Relaxed surfaces of CoVO4 (Cmcm)

Miller indices refer to the conventional cell with roughly a = 5.5 Å, b = 8.2 Å, c = 5.8 Å. A slab's termination, or an adsorbate's site, needn't be the most stable one. Unless it was free, the lattice is the bulk crystal's, which may come from another functional.

A (011) slab (8 Co, 32 O and 8 V atoms), relaxed in r2SCAN+U:
48
Lattice="5.4507 0 0 0 9.9625 0 0 0 23.9295" pbc="T T F"
O 5.444 1.711 7.201
O 5.447 6.469 7.42
O 1.396 9.02 7.481
O 4.053 9.02 7.482
V 5.449 8.171 7.981
Co 2.724 9.787 8.49
Co 5.444 5.137 8.569
V 5.448 1.789 8.781
O 5.442 3.42 9.248
O 1.494 0.948 9.434
O 3.95 0.95 9.437
O 2.72 3.266 9.735
O 1.248 5.727 9.749
O 4.19 5.729 9.747
O 5.447 8.074 9.654
O 2.723 8.436 9.678
V 2.719 4.814 10.286
Co 2.721 1.649 10.703
Co 5.444 6.687 10.862
V 2.72 8.433 11.335
O 2.719 0.07 11.708
O 2.72 4.736 11.923
O 1.462 2.362 11.985
O 3.976 2.362 11.986
O 5.443 5.216 12.027
O 1.251 7.59 11.964
O 4.187 7.589 11.964
O 5.445 9.882 12.241
V 5.444 1.519 12.614
Co 2.719 3.265 13.087
Co 5.443 8.303 13.246
V 5.444 5.137 13.664
O 1.465 4.224 14.201
O 3.973 4.223 14.202
O 5.443 6.686 14.213
O 5.441 1.515 14.271
O 2.716 1.878 14.295
O 1.219 9.004 14.516
O 4.213 9.002 14.511
O 2.722 6.531 14.701
V 2.716 8.162 15.168
Co 2.719 4.815 15.381
Co 5.44 0.164 15.46
V 2.715 1.781 15.968
O 1.317 0.932 16.469
O 4.111 0.931 16.467
O 2.716 3.482 16.529
O 2.72 8.24 16.748

A (011) slab (8 Co, 32 O and 8 V atoms, net moment 8 μB), relaxed in r2SCAN+U:
48
Lattice="5.4507 0 0 0 9.9625 0 0 0 23.9295" pbc="T T F"
O 5.445 1.381 7.113
O 5.447 6.45 7.295
O 1.399 8.976 7.465
O 4.031 8.968 7.463
V 5.442 8.133 7.933
Co 5.448 5.152 8.469
Co 2.717 9.76 8.47
V 5.444 1.684 8.655
O 5.44 3.403 8.797
O 1.487 0.947 9.388
O 3.95 0.945 9.385
O 5.443 8.034 9.601
O 2.719 3.293 9.733
O 2.717 8.431 9.681
O 1.279 5.761 9.805
O 4.161 5.761 9.802
V 2.72 4.851 10.319
Co 2.719 1.661 10.681
Co 5.444 6.686 10.869
V 2.718 8.434 11.342
O 2.717 0.076 11.69
O 1.461 2.349 11.962
O 3.978 2.348 11.964
O 2.721 4.744 11.955
O 5.444 5.206 11.994
O 1.252 7.602 11.987
O 4.185 7.602 11.986
O 5.445 9.875 12.26
V 5.445 1.518 12.608
Co 2.72 3.264 13.08
Co 5.444 8.291 13.268
V 5.444 5.1 13.63
O 1.435 4.19 14.145
O 4.004 4.189 14.147
O 5.445 6.658 14.216
O 5.445 1.521 14.269
O 2.719 1.917 14.349
O 1.225 9.006 14.561
O 4.214 9.007 14.565
O 2.727 6.549 15.148
V 2.718 8.267 15.294
Co 5.445 0.193 15.48
Co 2.717 4.801 15.479
V 2.721 1.819 16.018
O 1.312 0.978 16.485
O 4.13 0.981 16.487
O 2.718 3.502 16.653
O 2.715 8.568 16.836

A (011) slab (8 Co, 32 O and 8 V atoms, net moment 4 μB), relaxed in r2SCAN+U:
48
Lattice="5.4507 0 0 0 9.9625 0 0 0 23.9295" pbc="T T F"
O 5.438 1.508 7.116
O 5.434 6.457 7.36
O 1.395 8.996 7.442
O 4.042 9.003 7.443
V 5.44 8.154 7.933
Co 0.004 5.134 8.508
Co 2.716 9.771 8.459
V 5.438 1.722 8.677
O 5.411 3.408 8.96
O 3.946 0.944 9.386
O 1.482 0.95 9.382
O 5.441 8.047 9.598
O 2.712 3.298 9.719
O 2.714 8.37 9.709
O 1.293 5.763 9.786
O 4.166 5.762 9.772
V 2.728 4.847 10.31
Co 2.715 1.661 10.677
Co 5.449 6.685 10.862
V 2.721 8.424 11.354
O 2.717 0.073 11.701
O 1.461 2.362 11.958
O 3.971 2.362 11.96
O 2.723 4.753 11.951
O 5.44 5.203 11.997
O 1.251 7.591 11.989
O 4.194 7.593 11.989
O 5.446 9.88 12.254
V 5.442 1.53 12.596
Co 2.715 3.269 13.086
Co 5.448 8.291 13.271
V 5.435 5.106 13.638
O 5.444 1.589 14.239
O 1.419 4.191 14.162
O 3.997 4.19 14.178
O 0.006 6.655 14.229
O 2.717 1.901 14.346
O 1.232 9 14.567
O 4.22 9.001 14.57
O 2.759 6.544 14.994
V 2.723 8.227 15.28
Co 2.706 4.816 15.443
Co 5.448 0.179 15.485
V 2.724 1.796 16.01
O 1.323 0.949 16.504
O 4.123 0.949 16.499
O 2.728 3.491 16.589
O 2.72 8.44 16.84

A (011) slab (8 Co, 32 O and 8 V atoms, net moment 8 μB), relaxed in r2SCAN+U:
48
Lattice="5.4507 0 0 0 9.9625 0 0 0 23.9295" pbc="T T F"
O 0.039 1.605 7.168
O 0.018 6.421 7.341
O 4.138 8.943 7.378
O 1.42 9 7.397
V 0.022 8.094 7.908
Co 2.707 9.705 8.417
Co 0 5.114 8.533
V 5.424 1.762 8.743
O 5.416 3.421 9.136
O 3.881 0.972 9.349
O 1.407 0.973 9.472
O 5.448 8.058 9.588
O 2.695 3.301 9.723
O 2.721 8.259 9.734
O 1.264 5.738 9.762
O 4.185 5.739 9.751
V 2.723 4.84 10.303
Co 2.693 1.662 10.681
Co 5.449 6.69 10.857
V 2.716 8.409 11.363
O 2.713 0.072 11.672
O 3.973 2.363 11.948
O 2.724 4.75 11.942
O 1.474 2.37 11.968
O 5.448 5.202 12.01
O 1.245 7.588 12.001
O 4.196 7.581 11.98
O 5.439 9.879 12.278
V 5.444 1.541 12.586
Co 2.726 3.261 13.094
Co 5.417 8.289 13.267
V 5.447 5.111 13.648
O 0 1.693 14.215
O 1.459 4.212 14.196
O 3.989 4.213 14.192
O 5.419 6.65 14.227
O 2.725 1.892 14.361
O 4.134 8.98 14.48
O 1.156 8.976 14.596
O 2.692 6.531 14.811
V 2.698 8.19 15.207
Co 2.723 4.839 15.416
Co 5.432 0.247 15.529
V 2.751 1.86 16.041
O 1.42 1.002 16.567
O 4.153 0.962 16.555
O 2.741 3.534 16.609
O 2.761 8.342 16.781

A (011) slab (8 Co, 32 O and 8 V atoms, net moment 4 μB), relaxed in r2SCAN+U:
48
Lattice="5.4507 0 0 0 9.9625 0 0 0 23.9295" pbc="T T F"
O 5.44 1.618 7.112
O 0.009 6.49 7.374
O 1.384 9.045 7.434
O 4.046 9.015 7.451
V 5.449 8.171 7.957
Co 2.718 9.802 8.427
Co 5.448 5.153 8.525
V 5.444 1.763 8.683
O 5.445 3.418 9.073
O 1.487 0.958 9.367
O 3.943 0.962 9.361
O 0.006 8.078 9.623
O 2.72 3.307 9.704
O 1.264 5.745 9.765
O 4.184 5.755 9.762
O 2.723 8.27 9.765
V 2.724 4.846 10.296
Co 2.717 1.664 10.666
Co 5.447 6.694 10.877
V 2.721 8.421 11.376
O 2.719 0.092 11.673
O 1.47 2.368 11.935
O 3.967 2.368 11.936
O 2.723 4.745 11.935
O 5.447 5.204 12.013
O 1.243 7.582 12.009
O 4.197 7.579 12.01
O 5.443 9.855 12.272
V 5.443 1.527 12.568
Co 2.719 3.253 13.07
Co 5.444 8.288 13.279
V 5.445 5.108 13.652
O 5.443 1.68 14.179
O 1.458 4.206 14.183
O 3.983 4.203 14.186
O 5.446 6.648 14.237
O 2.718 1.872 14.329
O 1.223 8.994 14.58
O 4.217 8.988 14.587
O 2.719 6.533 14.901
V 2.714 8.192 15.271
Co 2.719 4.797 15.424
Co 5.439 0.151 15.52
V 2.714 1.78 15.995
O 1.316 0.924 16.507
O 4.104 0.915 16.509
O 2.717 3.463 16.577
O 2.709 8.345 16.841

A (011) slab with H added as an adsorbate (8 Co, 1 H, 32 O and 8 V atoms, net moment 11 μB), relaxed in r2SCAN+U with the first 16 atoms held:
49
Lattice="5.4507 0 0 0 9.9625 0 0 0 23.9295" pbc="T T F"
O 5.442 1.404 5.78
O 0 6.476 6.022
O 1.394 8.999 6.166
O 4.041 8.992 6.167
V 5.445 8.143 6.659
Co 5.443 5.174 7.207
Co 2.719 9.781 7.15
V 5.445 1.703 7.322
O 5.449 3.418 7.473
O 1.488 0.966 8.062
O 3.955 0.964 8.063
O 5.445 8.039 8.322
O 2.718 3.318 8.445
O 1.267 5.758 8.543
O 4.165 5.76 8.539
O 2.717 8.283 8.509
V 2.716 4.865 9.061
Co 2.738 1.684 9.415
Co 5.44 6.677 9.599
V 2.679 8.434 10.121
O 2.709 0.111 10.395
O 4.168 7.548 10.64
O 1.495 2.359 10.724
O 2.706 4.762 10.699
O 5.422 5.198 10.745
O 4.016 2.382 10.759
O 1.201 7.602 10.763
O 5.407 9.892 10.949
V 0.043 1.522 11.371
Co 2.749 3.326 11.884
Co 5.279 8.286 11.922
V 5.41 5.128 12.389
O 3.686 8.834 12.812
O 1.422 4.304 12.933
O 0.216 1.482 13.017
O 3.967 4.306 12.977
O 5.303 6.702 12.963
O 2.908 1.971 13.142
O 0.925 8.843 13.429
H 0.667 8.038 13.926
Co 2.642 5.047 14.313
V 3.045 8.637 14.353
Co 0.134 0.296 14.487
O 2.632 7.009 14.644
V 2.996 1.888 14.809
O 2.105 0.28 15.087
O 4.505 8.921 15.211
O 4.612 1.569 15.347
O 2.527 3.385 15.403

A (011) slab with H added as an adsorbate (8 Co, 1 H, 32 O and 8 V atoms, net moment 13 μB), relaxed in r2SCAN+U with the first 16 atoms held:
49
Lattice="5.4507 0 0 0 9.9625 0 0 0 23.9295" pbc="T T F"
O 5.442 1.404 5.78
O 0 6.476 6.022
O 1.394 8.999 6.166
O 4.041 8.992 6.167
V 5.445 8.143 6.659
Co 5.443 5.174 7.207
Co 2.719 9.781 7.15
V 5.445 1.703 7.322
O 5.449 3.418 7.473
O 1.488 0.966 8.062
O 3.955 0.964 8.063
O 5.445 8.039 8.322
O 2.718 3.318 8.445
O 1.267 5.758 8.543
O 4.165 5.76 8.539
O 2.717 8.283 8.509
V 2.716 4.865 9.059
Co 2.732 1.683 9.42
Co 5.443 6.678 9.597
V 2.686 8.433 10.121
O 2.709 0.11 10.397
O 4.18 7.557 10.64
O 1.485 2.355 10.742
O 2.704 4.759 10.696
O 5.414 5.196 10.737
O 4.002 2.374 10.769
O 1.211 7.595 10.765
O 5.42 9.893 10.968
V 0.025 1.526 11.395
Co 2.734 3.328 11.889
Co 5.304 8.285 11.926
V 5.398 5.131 12.381
O 3.686 8.831 12.799
O 1.41 4.314 12.921
O 0.151 1.51 13.043
O 3.956 4.311 12.974
O 5.293 6.701 12.965
O 2.874 2.009 13.187
O 0.953 8.81 13.466
H 0.668 7.991 13.922
Co 2.633 5.075 14.284
V 2.986 8.649 14.305
Co 0.162 0.372 14.615
O 2.658 7.01 14.612
V 2.93 1.981 14.864
O 2.008 0.371 15.132
O 4.376 9.024 15.241
O 4.512 1.687 15.422
O 2.447 3.491 15.421

A (011) slab with H added as an adsorbate (8 Co, 1 H, 32 O and 8 V atoms, net moment 11 μB), relaxed in r2SCAN+U with the first 16 atoms held:
49
Lattice="5.4507 0 0 0 9.9625 0 0 0 23.9295" pbc="T T F"
O 5.442 1.404 5.78
O 0 6.476 6.022
O 1.394 8.999 6.166
O 4.041 8.992 6.167
V 5.445 8.143 6.659
Co 5.443 5.174 7.207
Co 2.719 9.781 7.15
V 5.445 1.703 7.322
O 5.449 3.418 7.473
O 1.488 0.966 8.062
O 3.955 0.964 8.063
O 5.445 8.039 8.322
O 2.718 3.318 8.445
O 1.267 5.758 8.543
O 4.165 5.76 8.539
O 2.717 8.283 8.509
V 2.715 4.865 9.06
Co 2.732 1.677 9.391
Co 5.439 6.686 9.616
V 2.7 8.428 10.125
O 2.72 0.106 10.398
O 1.495 2.366 10.66
O 3.992 2.389 10.678
O 2.698 4.755 10.7
O 5.42 5.198 10.746
O 4.176 7.559 10.706
O 1.219 7.601 10.767
O 5.42 9.875 10.945
V 0.018 1.533 11.251
Co 2.733 3.292 11.851
Co 5.364 8.305 11.994
V 5.415 5.094 12.386
O 0.131 1.612 12.888
O 1.396 4.212 12.913
O 3.965 4.265 12.948
O 5.411 6.666 13.005
O 3.875 8.894 13.034
O 2.887 1.928 13.134
O 1.059 8.941 13.318
H 1.4 6.817 13.855
Co 0.377 0.329 14.205
Co 2.649 4.809 14.332
O 2.26 6.756 14.341
V 2.914 8.544 14.386
V 3.082 1.754 14.79
O 2.085 0.232 15.123
O 4.668 1.274 15.263
O 2.673 3.24 15.465
O 3.953 8.321 15.56

A (011) slab with H added as an adsorbate (8 Co, 1 H, 32 O and 8 V atoms, net moment 11 μB), relaxed in r2SCAN+U with the first 16 atoms held:
49
Lattice="5.4507 0 0 0 9.9625 0 0 0 23.9295" pbc="T T F"
O 5.442 1.404 5.78
O 0 6.476 6.022
O 1.394 8.999 6.166
O 4.041 8.992 6.167
V 5.445 8.143 6.659
Co 5.443 5.174 7.207
Co 2.719 9.781 7.15
V 5.445 1.703 7.322
O 5.449 3.418 7.473
O 1.488 0.966 8.062
O 3.955 0.964 8.063
O 5.445 8.039 8.322
O 2.718 3.318 8.445
O 1.267 5.758 8.543
O 4.165 5.76 8.539
O 2.717 8.283 8.509
V 2.716 4.863 9.058
Co 2.738 1.676 9.397
Co 5.437 6.686 9.617
V 2.707 8.427 10.123
O 2.727 0.1 10.406
O 1.506 2.367 10.667
O 4.001 2.384 10.681
O 2.709 4.759 10.697
O 5.426 5.197 10.744
O 4.176 7.576 10.741
O 1.224 7.581 10.757
O 5.435 9.86 10.968
V 0.031 1.527 11.282
Co 2.745 3.285 11.836
Co 5.422 8.287 11.999
V 5.431 5.086 12.384
O 0.141 1.626 12.901
O 1.415 4.214 12.903
O 3.987 4.25 12.936
O 5.444 6.662 13.009
O 2.88 1.917 13.103
O 1.203 8.924 13.249
O 4.146 9.074 13.349
H 1.513 6.807 13.698
Co 0.224 0.123 14.178
O 2.369 6.77 14.194
Co 2.682 4.806 14.307
V 2.859 8.588 14.44
V 3.012 1.74 14.757
O 1.923 0.279 15.086
O 4.554 1.145 15.239
O 2.691 3.25 15.436
O 3.563 8.346 15.831

A (011) slab with H added as an adsorbate (8 Co, 1 H, 32 O and 8 V atoms, net moment 11 μB), relaxed in r2SCAN+U with the first 16 atoms held:
49
Lattice="5.4507 0 0 0 9.9625 0 0 0 23.9295" pbc="T T F"
O 5.442 1.404 5.78
O 0 6.476 6.022
O 1.394 8.999 6.166
O 4.041 8.992 6.167
V 5.445 8.143 6.659
Co 5.443 5.174 7.207
Co 2.719 9.781 7.15
V 5.445 1.703 7.322
O 5.449 3.418 7.473
O 1.488 0.966 8.062
O 3.955 0.964 8.063
O 5.445 8.039 8.322
O 2.718 3.318 8.445
O 1.267 5.758 8.543
O 4.165 5.76 8.539
O 2.717 8.283 8.509
V 2.719 4.863 9.056
Co 2.719 1.669 9.4
Co 5.446 6.692 9.621
V 2.722 8.424 10.122
O 2.718 0.099 10.414
O 1.47 2.359 10.689
O 3.972 2.357 10.688
O 2.724 4.743 10.695
O 5.444 5.209 10.733
O 1.245 7.593 10.759
O 4.199 7.595 10.758
O 5.45 9.882 11.029
V 5.445 1.544 11.339
Co 2.723 3.275 11.827
Co 0.001 8.283 12.034
V 5.449 5.103 12.375
O 1.425 4.196 12.884
O 4.027 4.186 12.892
O 5.426 1.661 12.974
O 0 6.658 12.993
O 2.705 1.925 13.155
O 1.238 9.012 13.344
O 4.233 9.035 13.355
O 2.738 6.644 13.98
V 2.741 8.297 14.138
Co 0.041 0.136 14.237
Co 2.73 4.827 14.205
V 2.661 1.868 14.808
O 1.28 0.989 15.305
O 4.232 0.999 15.391
O 2.653 3.397 15.473
O 2.747 8.623 15.692
H 4.782 1.464 16.04

A (011) slab with H added as an adsorbate (8 Co, 1 H, 32 O and 8 V atoms, net moment 13 μB), relaxed in r2SCAN+U with the first 16 atoms held:
49
Lattice="5.4507 0 0 0 9.9625 0 0 0 23.9295" pbc="T T F"
O 5.442 1.404 5.78
O 0 6.476 6.022
O 1.394 8.999 6.166
O 4.041 8.992 6.167
V 5.445 8.143 6.659
Co 5.443 5.174 7.207
Co 2.719 9.781 7.15
V 5.445 1.703 7.322
O 5.449 3.418 7.473
O 1.488 0.966 8.062
O 3.955 0.964 8.063
O 5.445 8.039 8.322
O 2.718 3.318 8.445
O 1.267 5.758 8.543
O 4.165 5.76 8.539
O 2.717 8.283 8.509
V 2.718 4.862 9.059
Co 2.721 1.671 9.397
Co 5.445 6.69 9.618
V 2.729 8.427 10.122
O 2.723 0.101 10.408
O 1.472 2.358 10.688
O 3.97 2.36 10.688
O 2.721 4.735 10.697
O 5.438 5.206 10.729
O 1.246 7.586 10.734
O 4.204 7.598 10.766
O 0.002 9.891 11.02
V 5.446 1.552 11.325
Co 2.722 3.273 11.844
Co 0.037 8.287 12.015
V 5.442 5.104 12.373
O 1.419 4.194 12.888
O 4.013 4.202 12.907
O 5.427 1.699 12.964
O 0.039 6.658 12.977
O 2.711 1.94 13.209
O 1.355 8.995 13.196
O 4.315 9 13.407
O 2.793 6.619 13.953
V 2.761 8.289 14.074
Co 0.102 0.217 14.19
Co 2.693 4.839 14.206
V 2.645 1.924 14.872
O 1.261 1.049 15.371
O 4.157 1.083 15.465
O 2.591 3.478 15.498
O 2.654 8.663 15.614
H 4.668 1.425 16.209

A (011) slab with H added as an adsorbate (8 Co, 1 H, 32 O and 8 V atoms, net moment 11 μB), relaxed in r2SCAN+U with the first 16 atoms held:
49
Lattice="5.4507 0 0 0 9.9625 0 0 0 23.9295" pbc="T T F"
O 5.442 1.404 5.78
O 0 6.476 6.022
O 1.394 8.999 6.166
O 4.041 8.992 6.167
V 5.445 8.143 6.659
Co 5.443 5.174 7.207
Co 2.719 9.781 7.15
V 5.445 1.703 7.322
O 5.449 3.418 7.473
O 1.488 0.966 8.062
O 3.955 0.964 8.063
O 5.445 8.039 8.322
O 2.718 3.318 8.445
O 1.267 5.758 8.543
O 4.165 5.76 8.539
O 2.717 8.283 8.509
V 2.718 4.862 9.056
Co 2.719 1.67 9.399
Co 5.447 6.688 9.62
V 2.723 8.423 10.122
O 2.718 0.094 10.411
O 1.467 2.356 10.681
O 3.969 2.355 10.681
O 2.719 4.745 10.692
O 5.441 5.204 10.728
O 1.247 7.586 10.767
O 4.203 7.589 10.762
O 5.449 9.856 11.032
V 5.442 1.528 11.325
Co 2.716 3.267 11.822
Co 5.447 8.269 12.035
V 5.439 5.093 12.371
O 5.421 1.653 12.947
O 1.419 4.2 12.881
O 4.009 4.198 12.884
O 5.438 6.646 13
O 2.704 1.921 13.119
O 4.175 8.976 13.338
O 1.24 8.98 13.393
O 2.703 6.69 13.963
V 2.731 8.306 14.127
Co 2.713 4.805 14.208
Co 5.432 0.194 14.302
V 2.692 1.836 14.787
O 4.06 0.849 15.318
O 1.288 0.932 15.308
O 2.717 3.393 15.452
O 2.813 8.493 15.854
H 3.118 9.399 16.087

A (011) slab with H added as an adsorbate (8 Co, 1 H, 32 O and 8 V atoms, net moment 17 μB), relaxed in r2SCAN+U with the first 16 atoms held:
49
Lattice="5.4507 0 0 0 9.9625 0 0 0 23.9295" pbc="T T F"
O 5.442 1.404 5.78
O 0 6.476 6.022
O 1.394 8.999 6.166
O 4.041 8.992 6.167
V 5.445 8.143 6.659
Co 5.443 5.174 7.207
Co 2.719 9.781 7.15
V 5.445 1.703 7.322
O 5.449 3.418 7.473
O 1.488 0.966 8.062
O 3.955 0.964 8.063
O 5.445 8.039 8.322
O 2.718 3.318 8.445
O 1.267 5.758 8.543
O 4.165 5.76 8.539
O 2.717 8.283 8.509
V 2.717 4.864 9.06
Co 2.72 1.674 9.411
Co 5.446 6.69 9.62
V 2.722 8.417 10.116
O 2.72 0.099 10.419
O 1.478 2.377 10.718
O 3.966 2.376 10.714
O 2.72 4.746 10.698
O 1.26 7.578 10.733
O 4.185 7.576 10.724
O 5.448 5.236 10.777
O 5.447 9.893 11.068
V 5.445 1.575 11.357
Co 2.721 3.281 11.865
Co 5.445 8.309 12.102
V 5.448 5.115 12.417
O 1.456 4.255 12.938
O 3.99 4.251 12.922
O 5.428 1.744 12.968
O 5.434 6.642 13.082
O 2.722 2.001 13.246
O 4.074 9.017 13.444
O 1.263 9.017 13.545
O 2.688 6.685 14.105
Co 2.731 4.893 14.244
V 2.712 8.369 14.237
Co 5.445 0.416 14.451
V 2.72 2.01 14.938
O 3.994 1.053 15.539
O 1.338 1.269 15.506
O 2.812 3.719 15.522
O 2.806 8.694 15.94
H 3.178 9.589 16.144

A (011) slab with H added as an adsorbate (8 Co, 1 H, 32 O and 8 V atoms, net moment 11 μB), relaxed in r2SCAN+U with the first 16 atoms held:
49
Lattice="5.4507 0 0 0 9.9625 0 0 0 23.9295" pbc="T T F"
O 5.442 1.404 5.78
O 0 6.476 6.022
O 1.394 8.999 6.166
O 4.041 8.992 6.167
V 5.445 8.143 6.659
Co 5.443 5.174 7.207
Co 2.719 9.781 7.15
V 5.445 1.703 7.322
O 5.449 3.418 7.473
O 1.488 0.966 8.062
O 3.955 0.964 8.063
O 5.445 8.039 8.322
O 2.718 3.318 8.445
O 1.267 5.758 8.543
O 4.165 5.76 8.539
O 2.717 8.283 8.509
V 2.718 4.861 9.055
Co 2.721 1.671 9.401
Co 5.446 6.691 9.62
V 2.723 8.426 10.122
O 2.719 0.099 10.41
O 1.478 2.362 10.686
O 3.966 2.364 10.687
O 2.72 4.74 10.696
O 5.439 5.202 10.736
O 1.248 7.584 10.751
O 4.199 7.588 10.758
O 5.447 9.859 11.03
V 5.446 1.532 11.335
Co 2.722 3.26 11.817
Co 0.005 8.282 12.023
V 5.439 5.091 12.374
O 5.435 1.683 12.944
O 1.44 4.197 12.895
O 3.991 4.2 12.908
O 0.007 6.632 12.98
O 2.719 1.909 13.148
O 1.276 8.97 13.304
O 4.226 8.979 13.357
O 2.766 6.548 14.04
V 2.742 8.29 14.076
Co 2.699 4.821 14.203
Co 0.052 0.122 14.269
V 2.686 1.889 14.805
O 1.327 1.063 15.295
O 4.223 1.049 15.423
O 2.668 3.503 15.437
O 2.723 8.704 15.601
H 4.78 1.53 16.048

A (011) slab with H added as an adsorbate (8 Co, 1 H, 32 O and 8 V atoms, net moment 15 μB), relaxed in r2SCAN+U with the first 16 atoms held:
49
Lattice="5.4507 0 0 0 9.9625 0 0 0 23.9295" pbc="T T F"
O 5.442 1.404 5.78
O 0 6.476 6.022
O 1.394 8.999 6.166
O 4.041 8.992 6.167
V 5.445 8.143 6.659
Co 5.443 5.174 7.207
Co 2.719 9.781 7.15
V 5.445 1.703 7.322
O 5.449 3.418 7.473
O 1.488 0.966 8.062
O 3.955 0.964 8.063
O 5.445 8.039 8.322
O 2.718 3.318 8.445
O 1.267 5.758 8.543
O 4.165 5.76 8.539
O 2.717 8.283 8.509
V 2.718 4.865 9.055
Co 2.72 1.665 9.414
Co 5.446 6.704 9.627
V 2.722 8.413 10.116
O 2.716 0.106 10.442
O 1.48 2.39 10.723
O 3.966 2.393 10.725
O 2.722 4.74 10.708
O 1.278 7.568 10.722
O 4.17 7.574 10.724
O 5.44 5.26 10.788
O 5.439 0.026 11.015
V 5.448 1.604 11.39
Co 2.724 3.293 11.842
Co 5.45 8.314 12.112
V 5.444 5.115 12.427
O 1.46 4.22 12.932
O 3.979 4.228 12.943
O 5.445 1.677 13.054
O 2.716 1.95 13.23
O 0.01 6.58 13.158
O 1.289 9.071 13.663
O 4.2 9.115 13.701
Co 2.704 4.914 14.2
O 2.776 6.644 14.262
Co 0.055 0.256 14.411
V 2.749 8.388 14.426
V 2.684 1.977 14.868
O 1.321 1.145 15.427
O 4.239 1.179 15.544
O 2.67 3.58 15.463
O 2.738 8.731 15.972
H 4.785 1.74 16.117

A (011) slab with H added as an adsorbate (8 Co, 1 H, 32 O and 8 V atoms, net moment 13 μB), relaxed in r2SCAN+U with the first 16 atoms held:
49
Lattice="5.4507 0 0 0 9.9625 0 0 0 23.9295" pbc="T T F"
O 5.442 1.404 5.78
O 0 6.476 6.022
O 1.394 8.999 6.166
O 4.041 8.992 6.167
V 5.445 8.143 6.659
Co 5.443 5.174 7.207
Co 2.719 9.781 7.15
V 5.445 1.703 7.322
O 5.449 3.418 7.473
O 1.488 0.966 8.062
O 3.955 0.964 8.063
O 5.445 8.039 8.322
O 2.718 3.318 8.445
O 1.267 5.758 8.543
O 4.165 5.76 8.539
O 2.717 8.283 8.509
V 2.718 4.862 9.058
Co 2.72 1.674 9.403
Co 5.446 6.691 9.616
V 2.723 8.429 10.121
O 2.72 0.103 10.409
O 1.477 2.364 10.698
O 3.962 2.365 10.699
O 2.721 4.733 10.699
O 5.442 5.204 10.738
O 1.247 7.584 10.74
O 4.199 7.589 10.747
O 5.45 9.88 11.012
V 5.445 1.546 11.329
Co 2.721 3.268 11.849
Co 0.008 8.291 12.002
V 5.444 5.11 12.377
O 5.43 1.716 12.947
O 1.447 4.227 12.911
O 3.991 4.229 12.917
O 0.005 6.652 12.973
O 1.291 8.978 13.24
O 2.71 1.964 13.254
O 4.218 8.99 13.288
V 2.749 8.347 14.026
O 2.76 6.6 14.082
Co 2.711 4.876 14.207
Co 0.073 0.237 14.271
V 2.695 1.988 14.927
O 1.334 1.216 15.46
O 4.222 1.174 15.545
O 2.693 3.626 15.5
O 2.726 8.851 15.529
H 4.834 1.659 16.115

A (011) slab with H added as an adsorbate (8 Co, 1 H, 32 O and 8 V atoms, net moment 13 μB), relaxed in r2SCAN+U with the first 16 atoms held:
49
Lattice="5.4507 0 0 0 9.9625 0 0 0 23.9295" pbc="T T F"
O 5.442 1.404 5.78
O 0 6.476 6.022
O 1.394 8.999 6.166
O 4.041 8.992 6.167
V 5.445 8.143 6.659
Co 5.443 5.174 7.207
Co 2.719 9.781 7.15
V 5.445 1.703 7.322
O 5.449 3.418 7.473
O 1.488 0.966 8.062
O 3.955 0.964 8.063
O 5.445 8.039 8.322
O 2.718 3.318 8.445
O 1.267 5.758 8.543
O 4.165 5.76 8.539
O 2.717 8.283 8.509
V 2.718 4.862 9.057
Co 2.718 1.673 9.398
Co 5.448 6.689 9.617
V 2.717 8.427 10.121
O 2.716 0.099 10.405
O 1.473 2.36 10.685
O 3.962 2.361 10.681
O 2.717 4.742 10.694
O 5.45 5.203 10.738
O 4.2 7.581 10.734
O 1.243 7.589 10.77
O 5.444 9.861 11.033
V 5.441 1.536 11.314
Co 2.718 3.26 11.838
Co 5.416 8.275 12.017
V 5.447 5.099 12.377
O 5.429 1.726 12.925
O 1.451 4.226 12.922
O 3.995 4.22 12.893
O 5.409 6.641 12.982
O 2.727 1.96 13.199
O 4.029 8.919 13.185
O 1.183 8.95 13.377
O 2.652 6.618 13.972
V 2.687 8.295 14.026
Co 2.74 4.83 14.218
Co 0.091 0.385 14.344
V 2.782 1.947 14.889
O 4.057 0.933 15.428
O 1.404 1.216 15.461
O 2.874 3.649 15.49
O 2.835 8.664 15.705
H 3.301 9.54 15.865

A (011) slab with H added as an adsorbate (8 Co, 1 H, 32 O and 8 V atoms, net moment 13 μB), relaxed in r2SCAN+U with the first 16 atoms held:
49
Lattice="5.4507 0 0 0 9.9625 0 0 0 23.9295" pbc="T T F"
O 5.442 1.404 5.78
O 0 6.476 6.022
O 1.394 8.999 6.166
O 4.041 8.992 6.167
V 5.445 8.143 6.659
Co 5.443 5.174 7.207
Co 2.719 9.781 7.15
V 5.445 1.703 7.322
O 5.449 3.418 7.473
O 1.488 0.966 8.062
O 3.955 0.964 8.063
O 5.445 8.039 8.322
O 2.718 3.318 8.445
O 1.267 5.758 8.543
O 4.165 5.76 8.539
O 2.717 8.283 8.509
V 2.718 4.861 9.058
Co 2.72 1.673 9.403
Co 5.446 6.691 9.616
V 2.724 8.429 10.121
O 2.72 0.103 10.409
O 1.479 2.364 10.698
O 3.962 2.364 10.697
O 2.722 4.734 10.698
O 5.444 5.204 10.739
O 1.248 7.584 10.739
O 4.199 7.589 10.749
O 0 9.879 11.013
V 5.445 1.545 11.329
Co 2.723 3.267 11.847
Co 0.01 8.291 12.004
V 5.448 5.107 12.378
O 5.429 1.717 12.946
O 1.451 4.224 12.912
O 3.995 4.226 12.916
O 0.01 6.651 12.971
O 2.716 1.954 13.246
O 1.298 8.975 13.238
O 4.227 8.992 13.298
V 2.755 8.339 14.025
O 2.769 6.593 14.079
Co 2.716 4.872 14.209
Co 0.096 0.242 14.273
V 2.707 1.988 14.917
O 1.352 1.219 15.461
O 4.228 1.163 15.536
O 2.707 3.623 15.499
O 2.719 8.836 15.531
H 4.78 1.6 16.197
